Relaxed structures: amorphous As35Ge31Se34

A learned potential made each cell by melting and quenching, and DFT then relaxed it at 0 K.

A cell of the glass, with its volume free (As34Ge30Se33), relaxed in r2SCAN+rVV10:
97
Lattice="13.6611 0 0 0 13.6611 0 0 0 13.6611" pbc="T T T"
Ge 12.152 12.703 0.03
As 11.366 4.461 0.15
Se 10.185 11.204 0.128
As 1.183 6.342 0.174
Se 7.872 3.104 0.343
As 1.924 13.433 0.505
Se 3.849 2.195 0.679
Se 5.789 8.236 0.897
Ge 7.122 0.901 0.978
As 0.432 11.5 1.041
Se 11.203 0.833 1.266
Ge 5.243 4.249 1.298
Se 11.827 8.646 1.454
Ge 9.207 13.144 1.469
As 8.018 8.867 1.551
As 2.582 9.195 1.695
As 2.752 5.323 1.774
Ge 13.516 7.091 2.125
Se 0.557 2.327 2.216
As 5.419 11.883 2.32
Se 8.337 6.842 2.799
As 12.134 5.347 3.128
As 3.411 7.293 3.09
Se 6.786 1.613 3.282
Ge 7.278 10.561 3.288
As 3.846 10.361 3.447
Se 13.586 12.103 3.367
Ge 1.542 4.024 3.539
Se 9.219 11.99 3.565
As 1.27 8.373 3.66
Ge 10.413 6.879 4.034
Ge 5.487 13.502 4.146
Ge 13.6 1.085 4.254
Ge 2.169 11.895 4.407
As 3.134 0.556 4.519
Se 11.27 1.708 4.475
Se 3.599 3.51 4.701
As 13.586 5.055 5.122
Se 9.472 5.221 5.615
As 10.363 8.842 5.638
Se 6.752 9.976 5.575
As 3.673 5.742 5.744
Se 6.008 5.911 5.797
Se 12.602 9.486 6.078
Ge 11.815 3.394 6.183
Ge 6.232 12.253 6.179
As 8.689 1.866 6.363
Ge 2.181 10.709 6.725
As 9.679 13.226 6.695
As 0.589 13.438 6.719
Se 6.281 1.891 6.831
As 2.95 0.756 6.989
Ge 10.229 6.858 7.19
Se 3.072 8.595 7.343
As 4.05 12.195 7.369
Ge 6.882 4.329 7.495
Se 1.52 3.541 7.582
As 12.862 1.561 7.728
Se 12.351 6.267 7.979
As 7.754 12.656 8.142
Ge 3.185 5.139 8.176
Ge 12.557 8.731 8.472
Se 0.777 11.566 8.469
As 10.892 0.469 8.692
As 9.402 2.517 8.659
As 7.852 10.211 8.68
Se 8.714 6.827 9.055
Ge 1.397 8.324 9.067
Se 5.224 4.6 9.233
Ge 0.266 2.907 9.576
As 4.715 12.396 9.694
Ge 7.729 1.032 9.839
As 9.95 10.49 9.89
Se 2.041 6.203 10.034
Ge 5.973 10.333 10.348
Se 2.146 1.673 10.591
As 4.728 8.244 10.578
Ge 9.889 8.128 10.706
Ge 12.873 4.988 10.813
As 5.594 1.821 10.932
Ge 2.785 11.775 11.024
Se 2.409 9.375 11.151
Se 12.567 13.191 11.399
Se 12.143 7.77 11.466
Se 10.715 3.936 11.569
Se 9.204 0.429 11.713
Ge 8.971 11.753 11.735
As 6.865 3.765 11.84
Ge 1.223 13.53 11.775
Ge 6.031 7.174 12.317
Se 6.861 11.017 12.469
As 4.818 5.012 12.584
Se 8.832 7.306 12.692
Ge 5.148 0.641 13.102
As 0.071 4.263 13.149
As 3.866 12.143 13.308
Ge 11.096 6.97 13.523

A cell of the glass, with its volume free (As36Ge32Se35), relaxed in r2SCAN+rVV10:
103
Lattice="14.0009 0 0 0 14.0009 0 0 0 14.0009" pbc="T T T"
Ge 3.028 2.721 0.202
As 8.309 10.882 0.209
Se 12.126 2.408 0.476
As 8.234 8.444 0.51
Ge 6.757 2.775 0.745
Se 6.975 5.313 0.803
Ge 13.567 0.566 0.946
Se 1.893 0.755 1.286
Se 1.45 4.412 1.416
As 6.101 13.676 1.381
As 9.867 0.091 1.899
Ge 3.111 8.251 2.074
Ge 11.224 8.395 2.183
Ge 8.023 12.365 2.207
Se 5.022 3.109 2.492
Se 5.097 9.78 2.554
As 8.427 2.005 2.736
As 12.428 10.443 2.669
As 12.461 6.358 2.79
As 8.86 8.254 2.894
Se 4.272 6.276 3.049
As 13.345 13.349 2.999
Se 4.368 13.356 2.963
Se 9.628 3.966 3.357
Se 1.716 11.332 3.706
As 0.589 7.199 3.801
Ge 8.777 10.564 3.76
Ge 5.131 1.343 4.03
As 11.135 13.726 3.96
Ge 0.961 0.901 4.196
Se 13.213 2.824 4.321
Ge 0.083 9.602 4.321
Ge 3.843 10.491 4.424
Se 7.436 0.899 4.646
As 11.027 11.274 4.57
As 3.045 3.916 5.01
Ge 11.679 6.179 5.141
Ge 4.589 7.143 5.197
Ge 10.347 4.017 5.714
As 6.94 7.763 5.72
As 7.303 10.274 5.721
As 5.448 11.905 5.71
Se 10.608 8.258 5.752
Se 3.007 8.767 5.832
Ge 0.649 4.069 5.868
Ge 11.813 1.445 6.009
Se 3.931 1.853 6.01
As 13.952 6.424 6.108
Se 13.903 13.753 6.371
Se 7.852 4.292 6.579
Se 3.88 5.388 6.714
Se 13.912 9.981 6.741
Ge 8.651 1.94 7.369
Ge 11.73 9.424 7.555
Ge 2.656 12.238 7.575
Se 10.691 11.622 7.686
Ge 8.231 11.349 7.929
Se 4.926 11.353 7.985
Se 0.068 3.389 8.096
Ge 0.519 1.063 8.237
As 6.512 7.87 8.18
As 8.691 8.95 8.451
Ge 7.246 5.535 8.623
Se 6.792 0.976 8.769
Se 11.405 5.95 8.813
Se 2.803 0.666 8.89
As 3.183 7.834 9.208
As 5.261 4.269 9.497
Se 9.878 2.771 9.584
As 0.921 7.03 9.735
Ge 9.423 5.145 9.806
Ge 11.587 8.183 9.78
As 1.717 11.248 9.752
Se 13.024 0.327 9.9
As 13.806 9.149 10.508
As 3.671 9.909 10.463
Ge 7.827 1.918 10.653
Ge 4.406 6.278 10.737
As 9.437 8.928 10.811
As 8.199 12.451 10.874
As 2.753 13.179 10.943
As 10.373 11.219 11.093
Se 6.49 7.333 11.38
Ge 0.624 0.244 11.647
As 6.141 3.425 11.635
Se 1.304 2.568 12.082
Se 8.838 0.362 12.205
Se 9.655 5.414 12.153
Ge 1.064 6.697 12.169
As 6.787 10.989 12.313
Se 4.872 0.711 12.441
Ge 7.319 5.385 12.495
Se 13.021 5.506 12.584
Ge 2.797 9.522 12.701
As 3.282 5.837 12.916
As 0.395 8.922 12.962
Se 13.308 12.997 13.157
Ge 5.178 12.612 13.36
As 10.657 10.96 13.583
As 10.68 8.448 13.732
Se 2.935 11.735 13.658
Ge 13.94 3.734 13.783
As 4.246 7.918 13.845

A cell of the glass, with its volume free (As34Ge30Se33), relaxed in r2SCAN+rVV10:
97
Lattice="13.7525 0 0 0 13.7525 0 0 0 13.7525" pbc="T T T"
Ge 9.959 4.482 0.087
Se 0.595 11.859 0.123
Se 5.255 5.844 0.229
Ge 7.86 3.188 0.325
Se 7.787 0.835 0.409
Ge 7.216 7.179 0.446
Se 11.754 1.158 0.693
Ge 12.241 3.52 0.662
Ge 3.009 0.682 0.783
As 10.434 11.812 0.873
As 12.891 7.246 1.148
Ge 2.416 10.675 1.122
As 9.926 9.427 1.173
Se 4.364 12.093 1.326
Se 6.118 8.995 1.645
Ge 12.702 11.248 1.725
As 8.985 6.109 1.787
Ge 1.505 7.776 1.821
Ge 9.664 1.021 1.911
Se 4.137 2.492 2.044
As 7.488 4.229 2.529
As 11.972 9.039 2.561
Se 2.484 5.829 2.721
Ge 0.454 0.643 2.786
Ge 8.116 9.748 2.864
Ge 12.825 3.949 3.135
Se 7.556 12.049 3.095
Se 1.83 9.706 3.239
As 9.908 12.667 3.19
Se 9.376 2.923 3.354
Se 13.109 12.378 3.74
Se 11.227 5.512 4.069
Ge 3.785 1.699 4.27
Se 12.698 1.924 4.35
As 0.881 5.115 4.346
Se 2.44 13.564 4.277
As 13.063 7.022 4.739
Se 7.323 6.623 5.061
As 6.064 2.203 5.165
As 7.901 8.947 5.257
Se 10.324 8.816 5.447
Se 2.557 7.543 5.795
Se 2.83 3.191 5.942
As 4.951 4.317 5.918
Ge 4.561 8.981 6.432
Se 7.171 12.848 6.801
As 8.866 3.343 6.86
As 12.63 4.147 6.917
Ge 8.482 5.79 7.02
As 3.075 11 7.074
As 12.863 6.562 7.184
Ge 10.507 7.241 7.237
Ge 5.977 1.059 7.321
Se 10.352 11.729 7.499
Se 13.117 9.995 7.574
As 2.129 7.257 8.131
Se 0.405 13.455 8.093
Ge 8.979 13.65 8.202
Ge 5.773 4.247 8.338
Ge 1.588 9.639 8.425
Ge 10.677 3.969 8.517
Se 4.063 0.623 8.649
As 0.652 3.765 8.581
As 7.452 2.508 8.712
Se 4.391 7.816 8.694
Se 7.156 9.687 8.678
Ge 12.462 11.923 8.797
As 6.933 6.34 8.873
As 11.074 1.6 8.966
Ge 4.105 11.991 9.027
Ge 9.395 10.187 9.235
Ge 13.503 1.634 9.355
Se 10.468 8.094 9.49
Se 3.777 3.916 9.568
As 6.221 11.342 10.125
As 13.493 5.131 10.482
As 1.1 10.382 10.695
As 8.406 13.444 10.662
Ge 7.955 5.795 11.07
As 1.967 6.124 11.055
As 10.599 0.785 11.187
As 11.805 12.299 11.208
As 3.061 11.729 11.298
As 9.487 11.342 11.389
Se 0.416 1.292 11.642
Se 10.22 5.1 11.562
As 4.815 9.994 11.672
Ge 4.037 3.257 11.841
Se 7.739 7.988 12.043
Ge 1.235 8.308 12.03
Se 4.424 1.04 12.376
Ge 0.176 3.562 12.389
As 6.31 4.33 12.496
Se 12.7 8.274 12.747
As 2.338 4.622 13.081
Ge 6.134 11.073 13.613
As 2.95 8.551 13.744

A cell of the glass, with its volume free (As36Ge32Se35), relaxed in r2SCAN+rVV10:
103
Lattice="14.025 0 0 0 14.025 0 0 0 14.025" pbc="T T T"
Ge 6.139 2.77 0.299
Se 7.887 1.126 0.372
Se 12.917 9.418 0.579
As 10.838 2.421 0.714
Ge 1.361 9.444 0.685
Se 9.336 7.945 0.811
As 6.489 11.158 1.031
Ge 0.54 1.097 1.105
As 10.914 6.189 1.164
Se 6.654 4.905 1.284
Ge 2.762 13.126 1.26
Se 12.991 3.362 1.493
As 2.823 3.489 1.643
Se 4.504 1.764 1.671
Se 3.838 7.434 1.808
Se 4.278 11.32 1.961
As 9.486 12.937 2.182
Ge 4.538 5.217 2.382
Se 13.338 13.393 2.399
As 9.65 2.782 2.909
Se 10.777 11.081 3.12
As 7.33 12.15 3.134
As 13.812 6.46 3.277
As 1.189 9.776 3.273
Ge 1.346 12.47 3.365
Ge 11.932 3.372 3.66
Se 1.907 2.761 3.754
Se 7.813 8.032 3.788
As 13.097 8.705 3.942
As 9.96 0.55 3.954
As 3.213 8.362 3.984
Ge 8.734 10.264 4.022
Se 5.052 5.107 4.699
Se 12.178 5.513 4.761
Ge 1.685 6.592 4.855
Se 6.662 2.339 5.236
Ge 2.834 4.425 5.253
Ge 7.96 0.32 5.431
As 12.979 2.219 5.569
As 1.073 13.237 5.742
As 12.646 13.79 5.682
Ge 7.711 8.152 6.169
Se 4.367 13.393 6.163
As 0.163 10.925 6.29
Se 10.74 2.811 6.433
As 12.903 8.119 6.379
Se 9.154 10.059 6.385
Ge 6.539 12.31 6.424
Ge 4.95 1.578 6.748
As 2.243 9.689 6.822
Se 5.445 8.383 6.893
As 1.109 7.439 7.061
As 2.86 2.892 7.182
As 8.011 6.048 7.461
Ge 9.045 0.978 7.593
Se 10.347 6.332 7.98
As 12.882 0.222 8.142
Se 13.596 4.049 8.397
Ge 11.206 4.092 8.432
Ge 5.767 10.37 8.358
Ge 13.622 11.939 8.431
As 7.933 2.957 8.702
Se 3.793 4.542 8.68
Se 7.227 13.281 8.758
Ge 12.695 8.396 8.917
As 10.621 13.658 8.937
Ge 6.063 1.323 8.974
Ge 2.363 9.921 9.274
Se 11.791 10.683 9.396
Ge 7.075 7.204 9.521
Se 7.933 9.48 9.491
Se 1.663 12.171 9.683
As 4.588 7.302 10.074
Ge 9.826 3.031 10.245
Se 0.762 8.518 10.402
As 0.151 5.062 10.527
As 4.464 9.708 10.484
Ge 2.467 4.009 10.64
Se 2.422 1.618 10.787
As 10.613 0.892 11.078
Ge 4.804 1.402 11.115
As 13.051 1.422 11.229
As 11.473 7.993 11.537
As 10.314 5.024 11.639
Se 8.06 6.268 11.635
As 8.652 12.135 11.789
Ge 7.338 9.947 11.929
Ge 13.967 12.312 11.937
As 5.778 3.463 12.021
Se 13.004 3.65 12.142
Ge 12.227 10.356 12.13
Se 4.877 13.365 12.36
As 4.471 6.931 12.507
Ge 9.225 8.352 12.48
Ge 2.145 8.079 12.62
As 3.712 4.622 12.685
Se 10.432 11.591 13.32
Se 12.987 0.306 13.398
Ge 7.009 13.068 13.449
Se 0.71 6.195 13.498
Se 1.744 11.592 13.471
Ge 12.577 7.238 13.607
As 9.634 4.459 13.962

A cell of the glass, with its volume free (As34Ge30Se33), relaxed in r2SCAN+rVV10:
97
Lattice="13.795 0 0 0 13.795 0 0 0 13.795" pbc="T T T"
Ge 6.073 10.633 0.183
Se 4.828 6.236 0.315
Se 8.869 7.649 0.284
Se 12.295 12.584 0.518
As 1.728 1.037 0.639
As 11.028 2.461 0.634
Se 2.579 8.744 0.7
As 7.938 12.123 0.793
Ge 3.601 13.244 1.03
As 1.094 6.892 1.16
Ge 2.882 5.069 1.256
Se 5.313 1.003 1.521
Se 11.849 5.653 1.731
As 1.293 10.489 1.82
Ge 11.889 0.575 2.045
Se 5.604 9.242 2.033
Se 11.574 9.771 2.077
Ge 9.45 8.69 2.436
Se 8.348 2.106 2.507
Ge 0.438 1.06 2.793
As 3.085 11.846 2.92
Se 0.5 3.46 3.071
As 7.545 4.163 3.394
As 4.054 4.731 3.425
As 10.421 6.554 3.466
As 1.067 7.009 3.642
Ge 7.384 9.77 3.64
Se 10.477 13.207 3.621
As 3.523 7.085 3.836
As 1.133 9.432 4.083
Ge 12.501 9.468 4.243
Se 6.972 7.312 4.298
Ge 1.51 13.238 4.435
Ge 9.384 1.341 4.495
As 3.397 1.151 4.643
As 11.155 2.994 4.608
Ge 2.339 3.421 4.58
Ge 9.435 4.71 4.895
As 6.164 3.169 5.225
As 11.882 7.346 5.304
Se 12.292 11.134 5.902
As 7.488 1.269 6.136
Se 5.096 11.799 6.096
As 3.534 7.608 6.228
Ge 7.087 10.35 6.338
Se 13.576 1.154 6.391
Ge 5.962 7.184 6.417
Se 9.888 8.143 6.486
As 1.251 4.419 6.603
Se 3.729 1.379 7.035
As 12.013 2.93 6.963
Se 6.522 4.846 7.114
Ge 10.558 10.284 7.284
Se 8.794 11.858 7.309
Ge 9.014 5.122 7.404
Ge 1.539 2.19 7.628
As 2.995 5.716 7.717
Ge 2.637 10.486 7.786
Ge 8.72 2.61 7.878
Se 0.677 12.096 7.898
Ge 5.441 13.221 7.987
Se 10.71 1.345 8.218
Se 6.723 8.546 8.173
As 12.79 6.434 8.618
Ge 1.39 6.794 9.303
Se 3.798 11.96 9.55
Se 11.319 10.25 9.572
Ge 1.645 13.07 9.744
Se 7.449 2.313 9.947
Se 2.078 8.97 9.906
Se 1.393 1.691 9.967
Se 12.55 4.564 10.129
Se 9.466 6.854 10.224
Ge 11.622 7.965 10.17
As 3.563 4.197 10.255
Se 5.553 5.731 10.501
As 7.184 11.645 10.888
Ge 10.501 5.021 11.332
As 1.961 5.67 11.414
Ge 9.021 3.022 11.606
Ge 3.797 7.55 11.682
Se 0.594 12.153 11.664
As 5.559 13.309 11.834
As 6.509 9.456 11.872
Ge 9.041 9.364 12.07
As 4.125 2.697 12.221
As 12.523 2.287 12.448
Se 12.466 8.053 12.43
As 10.343 1.117 12.492
As 9.104 11.915 12.474
Ge 5.649 4.57 12.637
Ge 13.7 0.177 13.01
As 4.099 11.749 13.003
As 2.072 3.334 13.406
Se 7.818 4.075 13.423
Ge 10.907 6.476 13.418
As 6.995 0.38 13.664

A cell of the glass, with its volume free (As36Ge32Se35), relaxed in r2SCAN+rVV10:
103
Lattice="13.8925 0 0 0 13.8925 0 0 0 13.8925" pbc="T T T"
Se 7.381 10.397 0.089
As 4.239 1.438 0.321
As 7.096 12.807 0.256
Se 3.85 8.769 0.405
As 6.58 2.162 0.696
As 10.597 8.46 0.785
As 5.49 4.329 1.205
Se 9.114 3.911 1.318
Se 10.564 12.469 1.268
Ge 0.297 1.389 1.398
Se 0.628 12.567 1.362
As 7.49 5.796 1.746
Ge 11.55 4.072 1.832
Se 2.085 5.611 2.008
As 12.468 9.044 2.311
Ge 12.545 11.526 2.267
Ge 3.227 7.667 2.431
Se 12.037 1.852 2.572
Ge 6.86 12.679 2.667
Ge 3.979 1.189 2.787
As 8.304 0.675 3.399
Se 1.81 9.298 3.445
Se 1.72 1.663 3.486
As 4.521 12.749 3.464
As 7.574 10.501 3.696
As 5.241 7.384 3.834
Se 5.287 9.809 3.779
Ge 1.304 12.736 3.859
Ge 11.146 5.203 4.024
Se 5.19 2.805 4.119
As 9.65 7.232 4.185
As 10.985 9.318 4.324
Se 12.82 12.301 4.479
Se 9.491 13.176 4.975
Ge 6.663 1.246 5.106
As 9.747 3.411 5.124
Se 13.218 5.616 5.101
As 2.972 5.027 5.509
Se 5.354 13.154 5.715
Se 13.176 2.009 5.798
As 3.887 7.274 5.932
Ge 1.767 8.704 5.878
Ge 7.594 11.714 5.941
Se 12.74 9.075 6.07
Se 6.465 5.599 6.331
As 9.778 6.894 6.58
Se 2.54 11.045 6.572
Ge 12.208 6.876 6.84
Ge 8.579 4.683 6.913
As 11.197 2.556 6.969
Se 2.7 1.391 7.109
Ge 4.631 3.793 7.098
Ge 9.579 0.497 7.196
Se 7.416 1.772 7.288
Ge 0.809 2.88 7.452
As 1.547 5.264 7.512
Se 10.395 10.783 7.509
Se 6.793 9.199 7.57
Ge 9.076 8.857 7.923
Se 13.175 12.831 7.951
Ge 8.634 12.262 8.28
Ge 1.16 11.415 8.453
Ge 6.507 6.839 8.616
As 4.09 7.305 8.775
Se 12.701 6.067 9.04
As 3.405 4.954 9.13
As 9.354 3.979 9.154
Se 0.431 9.319 9.3
Ge 2.364 1.021 9.454
As 4.442 11.85 9.66
Ge 12.993 0.446 9.799
As 0.415 2.49 9.849
Se 10.661 0.878 9.862
Ge 10.468 5.986 9.975
Se 9.511 8.178 10.145
As 2.2 12.611 10.311
Se 4.18 1.876 10.728
Se 7.387 0.351 10.829
Ge 7.884 11.65 10.755
As 5.511 8.378 10.882
As 7.78 4.388 11.065
Ge 1.755 9.244 11.315
Ge 5.097 13.622 11.283
As 4.085 10.22 11.543
As 10.304 11.343 11.454
Se 1.402 6.795 11.842
Ge 10.814 13.654 12.049
As 11.404 3.304 12.136
Se 13.229 13.625 12.068
As 9.854 5.26 12.27
Ge 7.896 2.244 12.414
Se 11.828 7.89 12.715
As 4.705 4.89 12.84
Ge 5.202 7.263 13.011
Se 0.688 10.251 13.131
As 0.941 3.146 13.383
As 10.066 1.684 13.509
As 12.896 4.592 13.646
Ge 2.349 5.148 13.552
Se 7.535 7.178 13.699
As 4.671 12.914 13.659
Ge 9.802 10.64 13.775
Ge 0.166 7.921 13.879
